Relaxed structures from a DFT study of a free-standing (001) film of 6 cation layers cut from monoclinic (P21/c) Hf0.5Zr0.5O2; Hf and Zr in alternate planes, 1×2 cell, bare

They can include metastable forms, forms that only their symmetry keeps from distorting, and reference structures, such as a clean host or a free molecule. Many lattices were held, and may come from another functional. Learned potentials proposed many of the starting structures, and made any amorphous part.

A film (12 Hf, 48 O and 12 Zr atoms), relaxed in r2SCAN+rVV10:
72
Lattice="5.1087 0 0 0 10.4153 0 0 0 29.4" pbc="T T F"
O 4.331 7.122 6.999
O 4.101 1.308 7.093
O 4.829 4.309 7.205
O 1.449 9.504 7.295
Hf 3.514 5.643 7.951
Hf 2.838 0.254 8.1
Zr 0.401 8.139 8.209
Zr 4.946 2.691 8.301
O 1.642 1.754 8.64
O 1.888 6.773 8.611
O 3.796 9.158 9.199
O 3.464 3.978 9.375
O 4.288 6.508 9.607
O 3.936 1.296 9.711
O 1.071 8.854 10.134
O 0.775 3.547 10.17
Hf 2.621 7.572 10.506
Hf 2.467 2.497 10.589
Zr 4.803 10.204 10.948
Zr 4.791 4.98 11.004
O 1.309 0.993 11.332
O 1.383 6.17 11.307
O 3.236 9.086 11.882
O 3.186 3.894 12
O 3.69 6.565 12.186
O 3.66 1.35 12.257
O 0.469 9.497 12.806
O 0.457 4.302 12.867
Hf 2.128 0.253 13.175
Hf 2.14 5.461 13.185
Zr 4.341 2.826 13.625
Zr 4.355 8.056 13.572
O 0.921 6.907 13.932
O 0.919 1.676 13.971
O 2.779 9.168 14.53
O 2.765 3.963 14.598
O 3.252 6.498 14.798
O 3.238 1.291 14.867
O 0.013 3.533 15.499
O 0.018 8.767 15.457
Hf 1.696 2.404 15.834
Hf 1.707 7.633 15.78
Zr 3.915 5.007 16.219
Zr 3.923 10.216 16.234
O 0.478 0.975 16.611
O 0.478 6.188 16.565
O 2.359 9.12 17.144
O 2.326 3.906 17.214
O 2.825 6.575 17.393
O 2.789 1.384 17.51
O 4.664 4.322 18.115
O 4.738 9.489 18.103
Hf 1.269 5.478 18.406
Hf 1.261 0.254 18.452
Zr 3.583 7.961 18.812
Zr 3.428 2.901 18.9
O 4.989 1.598 19.252
O 0.153 6.89 19.255
O 2.081 9.156 19.694
O 1.74 3.958 19.803
O 2.543 6.473 20.01
O 2.223 1.282 20.196
O 4.161 3.654 20.801
O 4.403 8.674 20.799
Hf 0.546 2.318 21.136
Hf 1.095 7.757 21.056
Zr 3.209 10.193 21.348
Zr 2.515 4.818 21.516
O 4.633 0.962 22.086
O 1.187 6.156 22.198
O 1.94 9.098 22.308
O 1.7 3.313 22.401

A film (12 Hf, 48 O and 12 Zr atoms), relaxed in r2SCAN+rVV10:
72
Lattice="5.1087 0 0 0 10.4153 0 0 0 29.3" pbc="T T F"
O 4.09 1.465 6.995
O 4.093 6.67 6.987
O 1.325 4.159 7.32
O 1.325 9.37 7.314
Hf 2.862 0.215 7.927
Hf 2.866 5.422 7.924
Zr 0.133 2.758 8.115
Zr 0.133 7.966 8.107
O 1.612 1.511 8.679
O 1.617 6.724 8.668
O 3.654 3.864 9.043
O 3.655 9.07 9.035
O 3.982 1.195 9.574
O 3.988 6.402 9.564
O 0.888 3.531 10.061
O 0.891 8.742 10.054
Hf 2.532 2.364 10.484
Hf 2.534 7.571 10.475
Zr 4.802 4.96 10.844
Zr 4.806 10.167 10.843
O 1.31 0.963 11.278
O 1.314 6.161 11.265
O 3.206 3.876 11.794
O 3.209 9.085 11.782
O 3.651 6.54 12.13
O 3.648 1.333 12.151
O 0.454 4.252 12.744
O 0.458 9.462 12.734
Hf 2.127 0.208 13.101
Hf 2.132 5.414 13.093
Zr 4.361 2.798 13.507
Zr 4.359 8.006 13.49
O 0.907 1.624 13.894
O 0.914 6.845 13.865
O 2.78 9.11 14.441
O 2.777 3.903 14.467
O 3.245 6.443 14.728
O 3.237 1.238 14.77
O 0.027 3.502 15.39
O 0.02 8.717 15.378
Hf 1.699 2.355 15.739
Hf 1.711 7.583 15.703
Zr 3.923 4.96 16.125
Zr 3.929 10.169 16.144
O 0.479 0.937 16.528
O 0.474 6.148 16.493
O 2.334 3.862 17.109
O 2.365 9.077 17.057
O 2.827 6.528 17.315
O 2.793 1.338 17.42
O 4.673 4.266 18.022
O 4.747 9.439 18.016
Hf 1.274 5.429 18.322
Hf 1.268 0.206 18.365
Zr 3.593 7.912 18.73
Zr 3.436 2.851 18.81
O 4.991 1.545 19.17
O 0.156 6.834 19.182
O 2.09 9.106 19.608
O 1.751 3.908 19.713
O 2.549 6.426 19.928
O 2.229 1.233 20.109
O 4.17 3.608 20.712
O 4.414 8.629 20.714
Hf 0.552 2.27 21.05
Hf 1.105 7.709 20.974
Zr 3.218 10.148 21.263
Zr 2.525 4.772 21.43
O 4.639 0.918 22.005
O 1.201 6.11 22.119
O 1.949 9.054 22.223
O 1.709 3.265 22.313

A film (12 Hf, 48 O and 12 Zr atoms), relaxed in r2SCAN+rVV10:
72
Lattice="5.1087 0 0 0 10.4153 0 0 0 29.3" pbc="T T F"
O 4.33 7.11 6.99
O 4.103 1.294 7.077
O 4.827 4.298 7.19
O 1.448 9.491 7.287
Hf 3.512 5.63 7.941
Hf 2.84 0.242 8.086
Zr 0.4 8.126 8.2
Zr 4.946 2.679 8.284
O 1.644 1.744 8.622
O 1.885 6.759 8.601
O 3.794 9.146 9.19
O 3.463 3.963 9.359
O 4.283 6.494 9.6
O 3.938 1.283 9.695
O 1.067 8.835 10.127
O 0.773 3.532 10.155
Hf 2.618 7.556 10.499
Hf 2.465 2.48 10.572
Zr 4.799 10.189 10.937
Zr 4.791 4.965 10.99
O 1.313 0.97 11.313
O 1.384 6.154 11.297
O 3.235 9.067 11.875
O 3.188 3.876 11.979
O 3.661 1.329 12.239
O 3.69 6.545 12.189
O 0.467 9.481 12.8
O 0.458 4.288 12.85
Hf 2.13 0.234 13.162
Hf 2.138 5.444 13.178
Zr 4.341 2.81 13.601
Zr 4.357 8.039 13.569
O 0.927 1.667 13.942
O 0.924 6.886 13.929
O 2.784 9.156 14.526
O 2.773 3.95 14.569
O 3.243 1.28 14.85
O 3.249 6.488 14.824
O 0.026 8.739 15.448
O 0.014 3.513 15.476
Hf 1.697 2.388 15.812
Hf 1.698 7.595 15.793
Zr 3.923 4.987 16.21
Zr 3.927 10.195 16.205
O 0.496 0.94 16.575
O 0.5 6.149 16.563
O 2.366 9.075 17.147
O 2.362 3.868 17.168
O 2.814 1.328 17.503
O 2.816 6.536 17.49
O 4.717 4.286 18.075
O 4.72 9.485 18.066
Hf 1.258 5.443 18.45
Hf 1.254 0.237 18.452
Zr 3.505 2.836 18.83
Zr 3.506 8.042 18.821
O 0.068 1.673 19.231
O 0.07 6.883 19.223
O 2.011 3.987 19.738
O 2.016 9.194 19.729
O 2.376 1.306 20.25
O 2.378 6.512 20.24
O 4.408 3.656 20.666
O 4.412 8.867 20.657
Hf 0.81 2.426 21.144
Hf 0.81 7.634 21.135
Zr 3.174 4.968 21.425
Zr 3.178 10.175 21.424
O 4.761 1.027 21.974
O 4.761 6.237 21.966
O 1.948 3.665 22.31
O 1.951 8.87 22.303

A film (12 Hf, 48 O and 12 Zr atoms), relaxed in r2SCAN+rVV10:
72
Lattice="5.1087 0 0 0 10.4153 0 0 0 29.4" pbc="T T F"
O 4.339 7.116 7.006
O 4.115 1.301 7.084
O 4.841 4.305 7.203
O 1.458 9.494 7.304
Hf 3.523 5.633 7.955
Hf 2.855 0.246 8.095
Zr 0.411 8.128 8.218
Zr 4.96 2.683 8.294
O 1.658 1.747 8.632
O 1.896 6.76 8.618
O 3.803 9.149 9.206
O 3.477 3.964 9.371
O 4.294 6.496 9.615
O 3.953 1.284 9.7
O 1.075 8.832 10.146
O 0.787 3.533 10.168
Hf 2.63 7.558 10.515
Hf 2.48 2.479 10.581
Zr 4.809 10.192 10.95
Zr 4.804 4.966 11.004
O 1.325 0.967 11.32
O 1.395 6.158 11.315
O 3.243 9.069 11.895
O 3.2 3.878 11.989
O 3.673 1.333 12.233
O 3.702 6.548 12.205
O 0.474 9.482 12.819
O 0.471 4.289 12.861
Hf 2.146 0.231 13.167
Hf 2.151 5.442 13.191
Zr 4.352 2.807 13.607
Zr 4.37 8.036 13.589
O 0.94 1.672 13.941
O 0.93 6.877 13.955
O 2.781 3.943 14.575
O 2.787 9.146 14.554
O 3.257 1.266 14.821
O 3.258 6.477 14.84
O 0.016 3.514 15.491
O 0.035 8.733 15.471
Hf 1.719 2.401 15.798
Hf 1.708 7.588 15.813
Zr 3.93 4.986 16.239
Zr 3.928 10.189 16.212
O 0.487 0.951 16.572
O 0.498 6.156 16.595
O 2.368 3.887 17.166
O 2.338 9.088 17.194
O 2.835 1.341 17.404
O 2.805 6.567 17.495
O 4.744 4.268 18.115
O 4.676 9.5 18.107
Hf 1.279 0.245 18.406
Hf 1.277 5.436 18.447
Zr 3.593 2.73 18.82
Zr 3.441 8.081 18.891
O 5.008 6.79 19.238
O 0.164 1.657 19.258
O 2.089 3.923 19.703
O 1.756 9.139 19.796
O 2.554 1.242 20.016
O 2.241 6.464 20.187
O 4.41 3.436 20.807
O 4.175 8.839 20.793
Hf 1.105 2.522 21.063
Hf 0.56 7.502 21.125
Zr 3.217 4.958 21.351
Zr 2.53 10.001 21.514
O 4.649 6.143 22.075
O 1.198 0.918 22.2
O 1.95 3.864 22.316
O 1.716 8.491 22.394
